Relaxed structures from a DFT study of the ligand transfer F* + Al(CH3)3 → CH3* + AlF(CH3)2, which hands CH3 to the added Hf atom (originally bonded to 6 F) on HfF4(100) with one added HfF4 unit

They can include metastable forms and reference structures, such as a clean host or a free molecule. Learned potentials proposed many of the starting structures, and made any amorphous part.

A slab (AlC3F132H9Hf33), relaxed in r2SCAN+rVV10 with the first 54 atoms held:
178
Lattice="12.5099 0 0 -3.1301 12.1119 0 0 0 32.5" pbc="T T F"
F 6.862 3.337 6
F -0.847 4.198 6.009
F -0.958 9.393 6
F 3.844 10.254 6.009
F 12.185 1.041 6.611
F 3.534 3.062 6.595
F 4.365 7.097 6.611
F 8.224 9.118 6.595
F 9.27 5.714 6.898
F 1.45 11.769 6.898
F 7.005 0.626 7.086
F -0.815 6.682 7.086
F 9.272 3.13 7.294
F 1.452 9.186 7.294
Hf 7.364 2.529 7.61
Hf 10.753 4.718 7.566
Hf -0.456 8.585 7.61
Hf 2.933 10.774 7.566
F 1.586 2.205 8.095
F 6.276 8.261 8.095
F 4.196 5.037 8.199
F 8.885 11.093 8.199
F 5.468 2.561 8.308
F 10.158 8.617 8.308
F 11.482 2.902 8.389
F 3.661 8.958 8.389
Hf -0.117 1.059 8.47
Hf 3.429 3.119 8.461
Hf 4.573 7.115 8.47
Hf 8.118 9.175 8.461
F 7.421 4.031 8.985
F -0.319 5.206 9.028
F -0.399 10.087 8.985
F 4.371 11.262 9.028
F 1.973 4.347 9.243
F 6.662 10.404 9.243
F 10.512 0.708 9.254
F 3.602 1.217 9.28
F 8.157 1.512 9.276
F 6.129 6.044 9.302
F 2.691 6.764 9.254
F 8.292 7.274 9.28
F 0.337 7.568 9.277
F -1.691 12.1 9.302
F 9.638 5.04 9.384
F 1.818 11.096 9.384
F 0.243 1.979 10.409
F 4.248 3.604 10.396
Hf 7.881 5.522 10.368
Hf 1.084 5.927 10.354
F 4.932 8.034 10.41
F 8.938 9.661 10.396
Hf 0.06 11.578 10.368
Hf 5.774 11.983 10.354
F 7.174 0.332 11.423
F 6.29 4.591 11.421
F 2.771 5.388 11.43
F -0.665 6.383 11.403
F 0.845 9.922 11.391
F 5.283 10.255 11.448
F -1.525 10.654 11.408
F 7.446 11.444 11.422
F 4.66 0.396 11.5
F 2.285 0.931 11.512
F 9.454 1.521 11.514
F 8.684 3.913 11.461
F 0.611 4.201 11.473
F 9.35 6.425 11.526
F 6.976 6.972 11.519
F 1.631 7.551 11.531
F -0.021 0.392 12.297
Hf 0.914 2.269 12.338
Hf 4.387 4.419 12.318
F 4.697 6.431 12.333
Hf 5.609 8.326 12.331
F 7.473 9.131 12.347
Hf 9.071 10.482 12.298
F 2.797 3.075 12.392
F 5.198 2.571 12.733
F 3.617 8.591 12.73
F 9.857 8.625 12.732
F 11.436 2.585 12.77
F 2.581 10.797 12.917
Hf 5.971 0.7 13.122
F 7.565 2.045 13.139
Hf 9.422 2.866 13.129
Hf 10.656 6.779 13.138
F -0.264 8.152 13.118
Hf 1.622 8.947 13.075
F 10.336 4.761 13.159
F -0.121 5.771 13.812
F 8.034 4.221 13.942
F 5.653 4.764 13.949
F 5.597 9.679 13.926
F 0.338 10.342 13.855
F -2.134 10.831 13.88
F 4.068 0.544 13.981
F 9.73 0.931 13.994
F 1.568 1.166 13.994
F 0.967 3.574 14.001
F 3.149 4.922 14.02
F 8.691 6.606 14.005
F 6.282 7.278 14.037
F 7.883 10.927 13.972
F 4.435 11.815 14.026
F 1.907 7.144 14.107
F 2.487 9.452 14.99
Hf -0.664 11.703 15.043
F 6.11 1.425 15.089
F 10.026 3.138 15.072
Hf 1.396 5.304 15.07
Hf 7.152 5.688 15.085
F -1.719 7.4 15.061
Hf 6.158 11.301 15.098
F -0.974 9.792 15.844
F -0.27 4.366 16.051
F 7.001 9.682 16.062
F 8.406 0.756 16.222
F 2.831 1.286 16.173
F 6.71 3.864 16.171
F 8.828 5.145 16.181
F 5.394 6.042 16.17
F 0.415 6.697 16.173
F 4.545 10.439 16.204
F 1.06 11.305 16.183
F -2.282 11.91 16.3
F 2.175 3.855 16.393
F 2.801 6.268 16.377
F 7.551 7.223 16.439
F 7.591 12.063 16.389
F 1.109 8.815 16.945
Hf 2.6 10.187 16.911
Hf 6.952 1.983 16.985
Hf 10.435 4.097 16.985
F 11.318 2.204 17.092
F 4.916 2.336 17.147
Hf -0.899 8.061 17.099
F 10.748 6.106 17.267
F 9.626 8.483 17.272
F 6.264 0.011 17.366
F 8.745 2.932 17.384
F 3.616 8.495 17.556
Hf 3.022 2.612 17.817
Hf 4.184 6.523 17.828
Hf 12.104 0.455 17.883
F 1.075 1.942 17.932
Hf 7.576 8.727 17.911
F 4.108 4.51 17.955
F 8.535 10.558 18.156
F -0.818 9.863 18.293
F 5.956 7.223 18.387
F 6.09 9.765 18.527
F 3.479 0.797 18.668
F 1.703 10.467 18.706
F 10.686 4.037 18.842
F -0.272 7.45 18.767
F 6.81 2.102 18.858
F -1.995 11.849 19.086
F 11.074 0.819 19.407
F 3.304 6.545 19.48
F 8.259 8.037 19.524
F 2.646 3.184 19.574
Hf -0.112 11.123 19.777
F 1.575 11.738 20.796
F -0.234 9.645 20.921
H 1.689 1.218 21.05
H 4.316 2.797 21.344
C 2.049 0.308 21.536
H -1.887 11.674 21.493
Al 4.061 0.417 22.29
C 4.583 2.284 22.27
H 5.665 2.381 22.396
H 2.005 0.535 22.615
H 4.121 2.847 23.087
H 0.764 10.298 23.538
C 1.152 11.293 23.769
H 2.206 11.173 24.036
H 0.642 11.638 24.673

A slab (AlC3F132H9Hf33), relaxed in r2SCAN+rVV10 with the first 54 atoms held:
178
Lattice="12.5099 0 0 -3.1301 12.1119 0 0 0 32.5" pbc="T T F"
F 6.862 3.337 6
F -0.847 4.198 6.009
F -0.958 9.393 6
F 3.844 10.254 6.009
F 12.185 1.041 6.611
F 3.534 3.062 6.595
F 4.365 7.097 6.611
F 8.224 9.118 6.595
F 9.27 5.714 6.898
F 1.45 11.769 6.898
F 7.005 0.626 7.086
F -0.815 6.682 7.086
F 9.272 3.13 7.294
F 1.452 9.186 7.294
Hf 7.364 2.529 7.61
Hf 10.753 4.718 7.566
Hf -0.456 8.585 7.61
Hf 2.933 10.774 7.566
F 1.586 2.205 8.095
F 6.276 8.261 8.095
F 4.196 5.037 8.199
F 8.885 11.093 8.199
F 5.468 2.561 8.308
F 10.158 8.617 8.308
F 11.482 2.902 8.389
F 3.661 8.958 8.389
Hf -0.117 1.059 8.47
Hf 3.429 3.119 8.461
Hf 4.573 7.115 8.47
Hf 8.118 9.175 8.461
F 7.421 4.031 8.985
F -0.319 5.206 9.028
F -0.399 10.087 8.985
F 4.371 11.262 9.028
F 1.973 4.347 9.243
F 6.662 10.404 9.243
F 10.512 0.708 9.254
F 3.602 1.217 9.28
F 8.157 1.512 9.276
F 6.129 6.044 9.302
F 2.691 6.764 9.254
F 8.292 7.274 9.28
F 0.337 7.568 9.277
F -1.691 12.1 9.302
F 9.638 5.04 9.384
F 1.818 11.096 9.384
F 0.243 1.979 10.409
F 4.248 3.604 10.396
Hf 7.881 5.522 10.368
Hf 1.084 5.927 10.354
F 4.932 8.034 10.41
F 8.938 9.661 10.396
Hf 0.06 11.578 10.368
Hf 5.774 11.983 10.354
F 7.174 0.329 11.423
F 6.289 4.592 11.421
F 2.77 5.388 11.433
F -0.664 6.385 11.405
F 0.853 9.924 11.392
F 5.282 10.254 11.447
F -1.522 10.653 11.414
F 7.444 11.441 11.423
F 4.663 0.391 11.5
F 2.287 0.932 11.51
F 9.455 1.521 11.512
F 8.682 3.912 11.457
F 0.61 4.202 11.473
F 9.349 6.427 11.525
F 6.975 6.971 11.521
F 1.63 7.553 11.529
F -0.022 0.389 12.288
Hf 0.913 2.269 12.336
Hf 4.386 4.419 12.319
F 4.695 6.432 12.336
Hf 5.608 8.326 12.331
F 7.474 9.128 12.348
Hf 9.071 10.481 12.298
F 2.795 3.075 12.391
F 5.197 2.572 12.73
F 3.616 8.594 12.734
F 9.861 8.626 12.729
F 11.437 2.585 12.768
F 2.581 10.796 12.942
Hf 5.972 0.701 13.121
F 7.565 2.049 13.132
Hf 9.422 2.867 13.125
Hf 10.654 6.779 13.138
F -0.261 8.149 13.127
Hf 1.62 8.945 13.08
F 10.333 4.761 13.151
F -0.129 5.768 13.822
F 0.326 10.35 13.839
F 8.035 4.221 13.941
F 5.654 4.763 13.949
F 5.596 9.681 13.923
F -2.145 10.83 13.893
F 4.068 0.548 13.973
F 9.733 0.937 13.993
F 1.556 1.159 13.986
F 0.968 3.574 14.003
F 3.154 4.91 14.027
F 8.688 6.606 14.002
F 6.277 7.278 14.04
F 7.878 10.928 13.967
F 4.444 11.824 14.02
F 1.914 7.125 14.088
F 2.443 9.424 15.012
Hf -0.66 11.707 15.037
F 6.114 1.429 15.086
F 10.032 3.147 15.066
Hf 1.398 5.305 15.07
Hf 7.151 5.687 15.083
F -1.729 7.407 15.059
Hf 6.158 11.303 15.094
F -0.954 9.791 15.848
F 2.835 1.323 16.119
F -0.263 4.379 16.056
F 6.995 9.684 16.059
F 8.421 0.758 16.222
F 6.711 3.862 16.168
F 8.823 5.145 16.182
F 5.395 6.027 16.18
F 0.422 6.727 16.16
F 4.532 10.44 16.189
F 1.065 11.313 16.176
F -2.25 11.912 16.331
F 2.17 3.865 16.408
F 2.8 6.276 16.375
F 7.544 7.224 16.436
F 7.609 12.06 16.374
Hf 2.595 10.196 16.93
Hf 6.963 1.984 16.982
Hf 10.437 4.099 16.977
F 1.097 8.836 17.026
F 11.319 2.207 17.076
Hf -0.909 8.061 17.096
F 4.924 2.331 17.161
F 10.745 6.106 17.249
F 9.614 8.479 17.262
F 6.279 0.023 17.352
F 8.753 2.934 17.382
F 3.619 8.495 17.55
Hf 3.026 2.585 17.804
Hf 4.181 6.523 17.827
Hf 12.099 0.464 17.884
F 1.066 1.965 17.931
Hf 7.569 8.734 17.905
F 4.071 4.509 17.969
F 8.543 10.562 18.153
F -0.884 9.864 18.31
F 5.954 7.235 18.383
F 3.415 0.69 18.532
F 6.089 9.783 18.518
F 1.751 10.538 18.728
F 10.7 4.04 18.835
F -0.322 7.441 18.775
F 6.83 2.107 18.856
F -2.034 11.899 19.142
F 11.021 0.824 19.376
F 3.329 6.555 19.492
F 8.247 8.059 19.531
F 2.775 3.019 19.621
Hf -0.143 11.105 19.772
F 0.221 9.533 20.735
F 1.362 12.084 20.797
H -1.925 10.863 21.402
H 1.203 0.504 21.56
C -1.316 11.727 21.718
H 3.043 2.66 22.063
Al 3.771 0.216 22.442
C 3.585 2.106 22.83
H -1.312 11.53 22.803
H 4.567 2.577 22.936
H 1.354 9.987 23.198
C 1.388 10.99 23.63
H 3.063 2.262 23.779
H 2.435 11.208 23.862
H 0.862 10.952 24.588

A slab (AlC3F132H9Hf33), relaxed in r2SCAN+rVV10 with the first 54 atoms held:
178
Lattice="12.5099 0 0 -3.1301 12.1119 0 0 0 32.5" pbc="T T F"
F 6.862 3.337 6
F -0.847 4.198 6.009
F -0.958 9.393 6
F 3.844 10.254 6.009
F 12.185 1.041 6.611
F 3.534 3.062 6.595
F 4.365 7.097 6.611
F 8.224 9.118 6.595
F 9.27 5.714 6.898
F 1.45 11.769 6.898
F 7.005 0.626 7.086
F -0.815 6.682 7.086
F 9.272 3.13 7.294
F 1.452 9.186 7.294
Hf 7.364 2.529 7.61
Hf 10.753 4.718 7.566
Hf -0.456 8.585 7.61
Hf 2.933 10.774 7.566
F 1.586 2.205 8.095
F 6.276 8.261 8.095
F 4.196 5.037 8.199
F 8.885 11.093 8.199
F 5.468 2.561 8.308
F 10.158 8.617 8.308
F 11.482 2.902 8.389
F 3.661 8.958 8.389
Hf -0.117 1.059 8.47
Hf 3.429 3.119 8.461
Hf 4.573 7.115 8.47
Hf 8.118 9.175 8.461
F 7.421 4.031 8.985
F -0.319 5.206 9.028
F -0.399 10.087 8.985
F 4.371 11.262 9.028
F 1.973 4.347 9.243
F 6.662 10.404 9.243
F 10.512 0.708 9.254
F 3.602 1.217 9.28
F 8.157 1.512 9.276
F 6.129 6.044 9.302
F 2.691 6.764 9.254
F 8.292 7.274 9.28
F 0.337 7.568 9.277
F -1.691 12.1 9.302
F 9.638 5.04 9.384
F 1.818 11.096 9.384
F 0.243 1.979 10.409
F 4.248 3.604 10.396
Hf 7.881 5.522 10.368
Hf 1.084 5.927 10.354
F 4.932 8.034 10.41
F 8.938 9.661 10.396
Hf 0.06 11.578 10.368
Hf 5.774 11.983 10.354
F 7.174 0.325 11.424
F 6.288 4.593 11.42
F 2.77 5.39 11.432
F -0.663 6.383 11.409
F 0.856 9.927 11.396
F 5.284 10.253 11.446
F -1.521 10.653 11.415
F 7.445 11.442 11.422
F 4.665 0.389 11.499
F 2.288 0.932 11.511
F 9.456 1.522 11.509
F 8.678 3.912 11.455
F 0.61 4.203 11.474
F 9.35 6.43 11.523
F 6.974 6.97 11.521
F 1.628 7.554 11.528
F -0.019 0.388 12.29
Hf 0.913 2.269 12.337
Hf 4.387 4.421 12.319
F 4.693 6.434 12.339
Hf 5.608 8.327 12.331
F 7.475 9.126 12.346
Hf 9.071 10.481 12.299
F 2.794 3.077 12.388
F 5.194 2.574 12.729
F 3.614 8.598 12.733
F 9.863 8.625 12.73
F 11.438 2.584 12.766
F 2.575 10.797 12.962
Hf 5.97 0.704 13.122
F 7.562 2.053 13.125
Hf 9.421 2.867 13.122
F 10.333 4.761 13.137
Hf 10.654 6.776 13.138
F -0.261 8.144 13.131
Hf 1.618 8.943 13.084
F -0.137 5.765 13.839
F 0.317 10.346 13.84
F 8.037 4.221 13.945
F 5.657 4.766 13.948
F 5.593 9.683 13.919
F -2.149 10.827 13.899
F 4.062 0.552 13.97
F 9.732 0.942 13.989
F 1.556 1.162 13.99
F 0.969 3.575 14.004
F 3.159 4.904 14.028
F 8.691 6.605 14.002
F 6.28 7.281 14.04
F 7.874 10.928 13.962
F 4.443 11.831 14.018
F 1.915 7.112 14.08
F 2.425 9.398 15.024
Hf -0.662 11.709 15.039
F 6.111 1.442 15.082
F 10.039 3.159 15.057
Hf 1.407 5.3 15.076
Hf 7.151 5.69 15.085
F -1.729 7.409 15.062
Hf 6.155 11.305 15.091
F -0.951 9.792 15.866
F 2.841 1.309 16.135
F -0.247 4.384 16.071
F 6.993 9.683 16.054
F 8.424 0.766 16.214
F 6.709 3.87 16.173
F 8.828 5.153 16.182
F 5.395 6.034 16.181
F 0.433 6.737 16.164
F 4.528 10.438 16.18
F 1.074 11.309 16.155
F -2.255 11.915 16.327
F 2.195 3.861 16.405
F 2.803 6.278 16.379
F 7.544 7.227 16.438
F 7.608 12.057 16.358
Hf 2.594 10.2 16.935
Hf 6.964 1.989 16.981
F 11.314 2.213 17.043
Hf 10.44 4.1 16.972
Hf -0.911 8.053 17.086
F 1.088 8.844 17.072
F 4.926 2.326 17.179
F 10.756 6.106 17.249
F 6.292 0.029 17.331
F 9.616 8.476 17.255
F 8.755 2.942 17.377
F 3.616 8.498 17.556
Hf 3.024 2.573 17.826
Hf 4.185 6.523 17.833
Hf 12.085 0.483 17.874
F 1.054 2 17.905
Hf 7.571 8.746 17.902
F 4.077 4.511 17.978
F 8.561 10.567 18.141
F -0.907 9.863 18.334
F 5.955 7.248 18.385
F 6.096 9.801 18.515
F 3.419 0.665 18.559
F 1.746 10.613 18.705
F 10.712 4.033 18.826
F -0.378 7.475 18.805
F 6.841 2.095 18.857
F -2.07 11.991 19.146
F 10.925 0.814 19.312
F 3.329 6.562 19.498
F 8.26 8.084 19.53
F 2.768 3.031 19.63
Hf -0.207 11.083 19.79
H -1.972 9.752 20.55
F 0.737 9.87 20.879
F 3.244 0.476 21.135
H 0.279 1.714 21.143
C -1.875 10.492 21.367
H 9.602 10.853 21.439
C 0.619 1.576 22.173
H -1.645 9.851 22.223
Al 1.925 0.156 22.374
H 1.043 2.532 22.495
H -0.276 1.409 22.78
H 0.393 10.924 23.845
C -0.358 11.699 24.022
H 3.272 0.417 24.528
H -1.081 11.289 24.734

A slab (CF131H3Hf33), relaxed in r2SCAN+rVV10 with the first 54 atoms held:
168
Lattice="12.5099 0 0 -3.1301 12.1119 0 0 0 32.5" pbc="T T F"
F 6.862 3.337 6
F -0.847 4.198 6.009
F -0.958 9.393 6
F 3.844 10.254 6.009
F 12.185 1.041 6.611
F 3.534 3.062 6.595
F 4.365 7.097 6.611
F 8.224 9.118 6.595
F 9.27 5.714 6.898
F 1.45 11.769 6.898
F 7.005 0.626 7.086
F -0.815 6.682 7.086
F 9.272 3.13 7.294
F 1.452 9.186 7.294
Hf 7.364 2.529 7.61
Hf 10.753 4.718 7.566
Hf -0.456 8.585 7.61
Hf 2.933 10.774 7.566
F 1.586 2.205 8.095
F 6.276 8.261 8.095
F 4.196 5.037 8.199
F 8.885 11.093 8.199
F 5.468 2.561 8.308
F 10.158 8.617 8.308
F 11.482 2.902 8.389
F 3.661 8.958 8.389
Hf -0.117 1.059 8.47
Hf 3.429 3.119 8.461
Hf 4.573 7.115 8.47
Hf 8.118 9.175 8.461
F 7.421 4.031 8.985
F -0.319 5.206 9.028
F -0.399 10.087 8.985
F 4.371 11.262 9.028
F 1.973 4.347 9.243
F 6.662 10.404 9.243
F 10.512 0.708 9.254
F 3.602 1.217 9.28
F 8.157 1.512 9.276
F 6.129 6.044 9.302
F 2.691 6.764 9.254
F 8.292 7.274 9.28
F 0.337 7.568 9.277
F -1.691 12.1 9.302
F 9.638 5.04 9.384
F 1.818 11.096 9.384
F 0.243 1.979 10.409
F 4.248 3.604 10.396
Hf 7.881 5.522 10.368
Hf 1.084 5.927 10.354
F 4.932 8.034 10.41
F 8.938 9.661 10.396
Hf 0.06 11.578 10.368
Hf 5.774 11.983 10.354
F 7.173 0.334 11.419
F 6.292 4.589 11.42
F 2.771 5.386 11.429
F -0.668 6.396 11.396
F 0.856 9.91 11.372
F -1.52 10.653 11.42
F 7.443 11.439 11.422
F 4.654 0.388 11.512
F 2.285 0.934 11.507
F 9.457 1.517 11.519
F 8.686 3.913 11.459
F 0.606 4.204 11.472
F 9.352 6.429 11.518
F 6.976 6.971 11.52
F 1.626 7.546 11.541
F 5.28 10.255 11.45
F -0.024 0.389 12.283
Hf 0.914 2.269 12.335
Hf 4.39 4.419 12.317
F 4.697 6.43 12.329
Hf 5.606 8.327 12.334
F 7.472 9.128 12.348
Hf 9.068 10.482 12.301
F 2.797 3.075 12.391
F 5.2 2.57 12.733
F 3.613 8.588 12.745
F 9.859 8.627 12.74
F 11.439 2.58 12.776
F 2.597 10.795 12.916
Hf 5.977 0.7 13.125
F 7.566 2.048 13.132
Hf 9.423 2.865 13.13
Hf 10.655 6.774 13.125
F -0.267 8.162 13.144
Hf 1.615 8.958 13.073
F 10.341 4.759 13.152
F -0.107 5.772 13.788
F 0.328 10.398 13.784
F 8.038 4.22 13.939
F 5.656 4.763 13.947
F 5.594 9.679 13.932
F -2.165 10.843 13.904
F 4.093 0.556 14.008
F 9.727 0.939 14.013
F 1.558 1.151 13.98
F 0.975 3.571 13.999
F 3.154 4.927 14.015
F 8.683 6.604 13.985
F 6.277 7.278 14.037
F 7.866 10.929 13.967
F 4.448 11.82 14.024
F 1.91 7.157 14.11
F 2.431 9.481 15.01
Hf -0.661 11.704 15.039
F 6.139 1.415 15.097
F 10.024 3.143 15.07
Hf 1.4 5.31 15.057
Hf 7.157 5.688 15.083
F -1.733 7.337 15.061
Hf 6.156 11.301 15.108
F -0.925 9.715 15.733
F -0.282 4.375 16.027
F 2.816 1.335 16.105
F 6.985 9.681 16.069
F 6.724 3.863 16.17
F 8.839 5.153 16.177
F 5.401 6.039 16.169
F 0.422 6.698 16.171
F 4.511 10.437 16.198
F 1.016 11.298 16.232
F 8.415 0.729 16.265
F 2.16 3.889 16.394
F 2.812 6.295 16.364
F 7.548 7.225 16.433
F -2.203 11.846 16.393
F 7.634 12.043 16.382
Hf 2.581 10.187 16.94
Hf 6.953 1.983 16.995
Hf 10.439 4.091 16.981
F 1.117 8.801 16.997
F 11.313 2.191 17.071
F 4.921 2.346 17.136
Hf -0.916 8.05 17.051
F 9.612 8.48 17.208
F 10.757 6.097 17.289
F 6.238 0.004 17.397
F 8.747 2.934 17.383
F 3.617 8.514 17.58
Hf 3.019 2.619 17.8
Hf 4.189 6.53 17.819
Hf 12.107 0.464 17.904
F 1.058 1.955 17.906
F 4.116 4.525 17.942
Hf 7.593 8.736 17.908
F -0.877 9.886 18.14
F 8.603 10.553 18.171
F 5.953 7.265 18.373
F 6.14 9.808 18.544
F 3.402 0.794 18.551
F 10.715 4.013 18.835
F -0.334 7.526 18.777
F 1.673 10.44 18.788
F 6.809 2.112 18.864
F -2.021 11.962 19.274
F 10.981 0.803 19.358
F 3.313 6.555 19.473
F 8.288 8.003 19.498
F 2.669 3.177 19.562
Hf -0.193 11.065 19.68
H -1.95 9.182 20.771
F 0.828 11.937 21.005
C -1.06 9.71 21.125
H -0.293 8.941 21.313
H -1.283 10.17 22.091
